Relaxed surfaces of Be3P2Se2 (I41/amd)

Miller indices refer to the conventional cell with roughly a = 3.6 Å, c = 35.8 Å. A slab's termination, or an adsorbate's site, needn't be the most stable one. Unless it was free, the lattice is the bulk crystal's, which may come from another functional.

A (101) slab (18 Be, 12 P and 12 Se atoms), relaxed in r2SCAN+rVV10:
42
Lattice="3.6054 0 0 -1.8027 17.8179 0 0 0 24.2902" pbc="T T F"
Se 1.803 7.383 6.927
Be 0 6.32 7.374
P 1.803 12.573 7.602
Se 0 16.117 7.823
Be 0 11.517 7.972
P 1.803 3.324 8.356
Be 1.803 17.057 8.484
P 0 4.643 8.664
Be 1.803 8.418 8.898
Se 0 9.689 9.123
P 1.803 13.511 9.52
Be 0 14.79 9.608
Se 0 0.764 10.034
Be 1.803 2.046 10.091
Be 0 5.688 10.558
Se 1.803 6.963 10.634
Be 0 10.822 11.067
P 1.803 12.024 11.19
Se 0 15.837 11.572
Be 1.803 17.118 11.736
P 1.803 3.007 12.047
P 0 4.352 12.243
Be 1.803 8.058 12.554
Se 0 9.339 12.718
P 1.803 13.152 13.1
Be 0 14.355 13.224
Se 0 0.396 13.656
Be 1.803 1.671 13.733
Be 0 5.312 14.199
Se 1.803 6.595 14.256
Be 0 10.387 14.682
P 1.803 11.665 14.771
Se 0 15.488 15.167
Be 1.803 16.758 15.393
P 1.803 2.716 15.627
Be 1.803 8.119 15.807
P 0 4.035 15.935
Be 0 13.66 16.318
Se 0 9.059 16.467
P 1.803 12.603 16.689
Be 1.803 1.039 16.917
Se 1.803 17.793 17.364

A (103) slab (18 Be, 12 P and 12 Se atoms), relaxed in r2SCAN+rVV10:
42
Lattice="3.6054 0 0 -1.8027 18.533 0 0 0 24.1391" pbc="T T F"
Se 0 14.077 6.812
Se 1.803 4.621 7.599
Be 1.803 14.848 7.645
Be 0 3.49 7.856
P 1.803 11.171 7.906
Be 0 12.346 8.248
P 1.803 0.374 8.291
P 0 1.614 8.83
P 1.803 9.584 9.314
Be 0 8.494 9.351
Se 1.803 16.066 9.46
Be 1.803 5.281 9.717
Be 0 17.315 9.749
Se 0 6.516 10.165
Se 0 13.08 10.437
Be 1.803 14.293 10.847
Be 0 2.31 10.883
Se 1.803 3.562 11.186
P 1.803 10.234 11.496
Be 0 11.358 11.815
P 0 17.918 11.848
P 0 0.676 12.291
Be 0 7.235 12.324
P 1.803 8.359 12.643
Se 1.803 15.032 12.953
Be 1.803 4.3 13.293
Be 0 16.284 13.256
Se 0 5.514 13.703
Se 0 12.078 13.974
Be 0 1.278 14.39
Be 1.803 13.313 14.422
Se 1.803 2.528 14.679
P 1.803 9.009 14.825
Be 0 10.1 14.788
P 0 16.98 15.309
P 1.803 18.22 15.849
Be 0 6.248 15.891
P 1.803 7.423 16.233
Be 0 15.104 16.283
Be 1.803 3.745 16.494
Se 1.803 13.973 16.54
Se 0 4.517 17.327

A (103) slab (18 Be, 12 P and 12 Se atoms), relaxed in r2SCAN+rVV10:
42
Lattice="3.6054 0 0 -1.8027 18.533 0 0 0 24.1391" pbc="T T F"
Se 0 14.063 6.826
Se 1.803 4.607 7.587
Be 1.803 14.845 7.653
Be 0 3.478 7.849
P 1.803 11.096 7.846
P 1.803 0.364 8.29
Be 0 12.352 8.275
P 0 1.606 8.83
P 1.803 9.58 9.323
Be 0 8.473 9.35
Se 1.803 16.064 9.465
Be 1.803 5.267 9.705
Be 0 17.312 9.753
Se 0 6.498 10.157
Se 0 13.079 10.443
Be 0 2.305 10.879
Be 1.803 14.295 10.856
Se 1.803 3.555 11.181
P 1.803 10.24 11.5
Be 0 11.361 11.825
P 0 17.918 11.85
P 0 0.676 12.29
Be 0 7.233 12.314
P 1.803 8.354 12.639
Se 1.803 15.039 12.958
Be 1.803 4.299 13.283
Be 0 16.289 13.26
Se 0 5.515 13.696
Se 0 12.096 13.982
Be 0 1.282 14.386
Be 1.803 13.327 14.434
Se 1.803 2.53 14.674
P 1.803 9.014 14.816
Be 0 10.121 14.789
P 0 16.988 15.309
P 1.803 18.23 15.85
Be 0 6.242 15.865
P 1.803 7.498 16.293
Be 0 15.116 16.29
Be 1.803 3.749 16.486
Se 1.803 13.987 16.552
Se 0 4.531 17.313

A (1 1 14) slab (36 Be, 24 P and 24 Se atoms), relaxed in r2SCAN+rVV10:
84
Lattice="5.0988 0 0 0 25.1535 0 0 0 22.9805" pbc="T T F"
Se 3.821 6.978 6.809
Se 2.552 19.555 6.809
P 3.741 3.316 6.901
Se 3.937 10.611 6.863
P 2.632 15.893 6.901
Se 2.437 23.187 6.863
P 2.411 1.651 7.032
P 3.963 14.228 7.032
Be 2.795 5.137 7.348
Be 3.579 17.713 7.348
Be 2.875 8.804 7.384
Be 2.947 12.414 7.37
Be 3.498 21.381 7.384
Be 3.427 24.99 7.37
Be 4.916 3.409 8.726
Be 5.003 7.031 8.683
Be 1.458 15.986 8.726
Be 1.37 19.607 8.683
P 1.128 1.685 8.832
Se 1.149 5.209 8.758
Se 1.236 8.842 8.795
Be 0.012 10.687 8.773
P 1.349 12.399 8.783
P 0.147 14.262 8.832
Se 0.126 17.786 8.758
Se 0.039 21.418 8.795
Be 1.263 23.264 8.773
P 5.025 24.975 8.783
P 3.846 10.596 10.542
P 2.528 23.173 10.542
Be 2.442 1.628 10.577
Se 3.703 3.438 10.581
Be 2.42 5.253 10.587
Se 3.746 7.056 10.572
Be 2.512 8.888 10.629
P 2.621 12.476 10.642
Be 3.931 14.204 10.577
Se 2.67 16.015 10.581
Be 3.954 17.829 10.587
Se 2.627 19.632 10.572
Be 3.861 21.465 10.629
P 3.753 25.052 10.642
P 1.204 8.807 12.339
P 0.071 21.384 12.339
Se 1.197 1.651 12.408
Be 4.969 3.454 12.393
Se 1.154 5.268 12.4
Be 4.992 7.078 12.403
P 5.077 10.687 12.439
Be 1.312 12.394 12.351
Se 0.078 14.227 12.408
Be 1.405 16.03 12.393
Se 0.121 17.845 12.4
Be 1.382 19.655 12.403
P 1.297 23.263 12.439
Be 5.062 24.971 12.351
P 3.677 7.021 14.149
P 2.696 19.597 14.149
Se 3.698 3.497 14.222
P 2.475 8.884 14.198
Be 3.812 10.596 14.207
Se 2.588 12.441 14.185
Se 2.676 16.074 14.222
P 3.898 21.461 14.198
Be 2.561 23.173 14.207
Se 3.785 25.018 14.185
Be 2.454 1.676 14.297
Be 2.366 5.297 14.254
Be 3.92 14.252 14.297
Be 4.007 17.874 14.254
Be 0.245 3.569 15.632
Be 0.877 8.869 15.61
Be 0.949 12.479 15.597
Be 1.03 16.146 15.632
Be 0.397 21.446 15.61
Be 0.326 25.055 15.597
P 4.96 7.055 15.948
P 1.413 19.632 15.948
P 1.192 5.39 16.08
Se 4.986 10.672 16.118
P 0.083 17.967 16.08
Se 1.387 23.249 16.118
Se 1.272 1.728 16.171
Se 0.003 14.304 16.171

A (100) slab (36 Be, 24 P and 24 Se atoms), relaxed in r2SCAN+rVV10:
84
Lattice="3.6054 0 0 0 35.4528 0 0 0 22.9135" pbc="T T F"
Se 0 10.295 6.746
Se 1.803 34.021 6.746
P 1.803 3.785 6.836
P 0 5.078 6.836
Se 1.803 18.986 6.805
Se 0 25.33 6.805
P 1.803 13.832 6.94
P 0 30.484 6.94
Be 1.803 9.293 7.291
Be 0 19.996 7.332
Be 1.803 24.32 7.332
Be 0 35.023 7.291
Be 0 14.824 7.427
Be 1.803 29.492 7.427
Be 1.803 2.529 8.599
Be 0 6.335 8.599
Se 0 1.266 8.66
Se 1.803 7.598 8.66
Be 0 11.412 8.679
P 1.803 12.672 8.737
Be 1.803 17.789 8.712
Be 0 26.527 8.712
P 0 31.644 8.737
Be 1.803 32.904 8.679
Se 0 16.515 8.789
P 0 21.479 8.829
P 1.803 22.837 8.829
Se 1.803 27.801 8.789
P 1.803 3.744 10.398
P 0 5.119 10.398
Be 0 0.017 10.534
Be 1.803 8.846 10.534
Se 0 10.133 10.514
Se 1.803 34.183 10.514
P 1.803 13.96 10.57
Be 0 15.164 10.592
Se 1.803 19.062 10.595
Se 0 25.254 10.595
Be 1.803 29.152 10.592
P 0 30.356 10.57
Be 0 20.35 10.668
Be 1.803 23.966 10.668
Be 1.803 2.624 12.246
Be 0 6.24 12.246
Se 0 1.335 12.319
Se 1.803 7.528 12.319
Be 0 11.426 12.321
P 1.803 12.629 12.344
P 0 31.687 12.344
Be 1.803 32.89 12.321
Se 0 16.456 12.4
Be 1.803 17.744 12.38
Be 0 26.573 12.38
Se 1.803 27.86 12.4
P 0 21.47 12.515
P 1.803 22.846 12.515
P 1.803 3.752 14.084
P 0 5.111 14.084
Se 0 10.075 14.124
Se 1.803 34.241 14.124
Be 0 0.063 14.201
Be 1.803 8.801 14.201
P 1.803 13.917 14.176
Be 0 15.177 14.235
Be 1.803 29.139 14.235
P 0 30.399 14.176
Se 1.803 18.992 14.253
Be 0 20.255 14.314
Be 1.803 24.061 14.314
Se 0 25.324 14.253
Be 0 11.765 15.486
Be 1.803 32.551 15.486
Be 1.803 2.27 15.581
Be 0 6.593 15.581
Be 1.803 17.297 15.623
Be 0 27.019 15.623
P 1.803 12.758 15.973
P 0 31.558 15.973
Se 0 1.259 16.108
Se 1.803 7.604 16.108
P 0 21.512 16.078
P 1.803 22.804 16.078
Se 0 16.295 16.168
Se 1.803 28.021 16.168

A (102) slab (36 Be, 24 P and 24 Se atoms), relaxed in r2SCAN+rVV10 with the first 30 atoms held:
84
Lattice="3.6054 0 0 0 36.1787 0 0 0 24.4992" pbc="T T F"
P 1.803 12.987 10.483
P 1.803 22.032 10.483
Be 0 5.059 10.71
Be 0 14.103 10.71
Se 1.803 6.338 10.97
Se 1.803 33.472 10.97
Be 0 25.697 11.228
Be 0 34.742 11.228
Se 1.803 17.921 11.487
Se 1.803 26.966 11.487
Be 0 10.156 11.747
Be 0 19.201 11.747
P 1.803 2.228 11.974
P 1.803 11.272 11.974
P 0 3.583 12.25
P 0 30.717 12.25
Be 1.803 22.789 12.477
Be 1.803 31.834 12.477
Se 0 15.024 12.737
Se 0 24.068 12.737
Be 1.803 7.248 12.995
Be 1.803 16.293 12.995
Se 0 8.517 13.253
Se 0 35.651 13.253
Be 1.803 0.752 13.513
Be 1.803 27.886 13.513
P 0 19.958 13.74
P 0 29.002 13.74
P 1.803 12.269 14.016
P 1.803 21.313 14.016
P 1.803 13.529 6.844
Se 1.803 7.104 7.296
Se 1.803 34.096 7.283
Be 0 14.392 7.486
Be 0 5.996 7.628
Se 1.803 18.622 7.766
Se 1.803 27.901 7.789
Be 0 34.961 8.024
Be 0 26.857 8.111
P 1.803 2.91 8.318
P 1.803 12.052 8.404
Be 0 19.522 8.452
Be 0 11.01 8.596
P 0 4.198 8.733
P 0 31.266 8.656
Be 1.803 32.539 8.904
Se 0 24.837 9.009
Se 0 15.781 9.18
Be 1.803 23.739 9.306
Be 1.803 7.921 9.365
Be 1.803 17.036 9.391
Se 0 0.191 9.696
Se 0 9.185 9.695
Be 1.803 1.457 9.918
Be 1.803 28.628 9.938
P 0 20.725 10.18
P 0 29.826 10.207
Be 0 4.361 14.306
Be 0 13.45 14.32
Se 1.803 5.628 14.535
Se 1.803 32.807 14.531
Be 0 24.974 14.85
Be 0 34.071 14.862
Se 1.803 17.166 15.037
Se 1.803 26.242 15.018
Be 0 9.502 15.308
Be 0 18.397 15.265
P 1.803 1.617 15.489
P 1.803 10.776 15.522
Be 1.803 30.982 15.625
P 0 29.934 15.823
P 0 2.904 15.904
Be 1.803 22.299 16.002
Be 1.803 15.258 16.088
Be 1.803 7.065 16.191
Se 0 14.178 16.435
Se 0 23.441 16.367
Be 1.803 35.998 16.597
Be 1.803 27.592 16.734
Se 0 7.94 16.923
Se 0 34.891 16.929
P 0 19.329 17.21
P 1.803 20.591 17.395
P 0 28.467 17.387

A (118) slab (30 Be, 20 P and 20 Se atoms), relaxed in r2SCAN+rVV10 with the first 28 atoms held:
70
Lattice="5.0988 0 0 2.5494 20.4504 0 0 0 25.67" pbc="T T F"
Se 5.099 3.72 10.719
P 6.373 16.7 10.833
Be 2.549 9.297 10.986
Be 1.275 1.962 11.178
Be 5.099 15.077 11.37
P 3.824 7.674 11.523
Se 5.099 0.204 11.637
Se 6.373 13.31 11.823
P 2.549 5.839 11.938
Be 3.824 18.887 12.09
Be 5.099 11.552 12.283
Be 3.824 4.216 12.475
P 2.549 17.264 12.627
Se 1.275 9.793 12.742
Se 2.549 2.449 12.928
P 3.824 15.429 13.042
Be 5.099 8.026 13.195
Be 3.824 0.691 13.387
Be 2.549 13.806 13.579
P 1.275 6.403 13.732
Se 5.099 19.383 13.847
Se 3.824 12.039 14.033
P 5.099 4.568 14.147
Be 6.373 17.615 14.3
Be 2.549 10.28 14.492
Be 1.275 2.945 14.684
P 5.099 15.993 14.837
Se 3.824 8.522 14.951
Se 6.516 15.893 7.274
P 4.513 9.463 7.452
P 2.715 8.355 7.555
Be 5.86 17.867 7.766
Se 6.486 12.374 8.172
Be 5.493 14.263 8.22
P 7.357 19.371 8.189
Se 2.402 4.835 8.344
Be 3.507 6.622 8.421
P 3.862 17.978 8.668
Be 5.022 10.919 8.816
P 1.125 8.847 9.148
Be 2.609 16.28 9.105
Se 2.438 1.418 9.335
Be 3.461 3.276 9.355
Se 3.853 14.55 9.616
P 5.093 7.022 9.767
Be 6.392 20.277 9.881
Be 2.501 12.81 10.019
Be 1.327 5.436 10.221
P 5.132 18.525 10.436
Se 3.78 11.095 10.573
Se 5.027 1.24 15.217
P 6.338 14.153 15.244
Be 2.645 6.734 15.455
Be 3.798 19.941 15.673
Be 5.075 12.371 15.819
P 3.959 5.081 15.983
Se 2.507 18.175 16.055
Be 5.494 8.799 16.329
Se 1.363 10.716 16.353
P 2.418 3.552 16.476
Be 3.34 1.633 16.6
Be 3.758 16.433 16.557
Be 0.816 5.093 16.878
P 2.515 14.731 17
Se 1.438 7.122 17.276
Be 5.968 18.503 17.434
P 4.126 13.346 17.499
Se 4.941 20.397 17.53
Be 5.615 14.869 17.894
Se 4.956 16.856 18.378
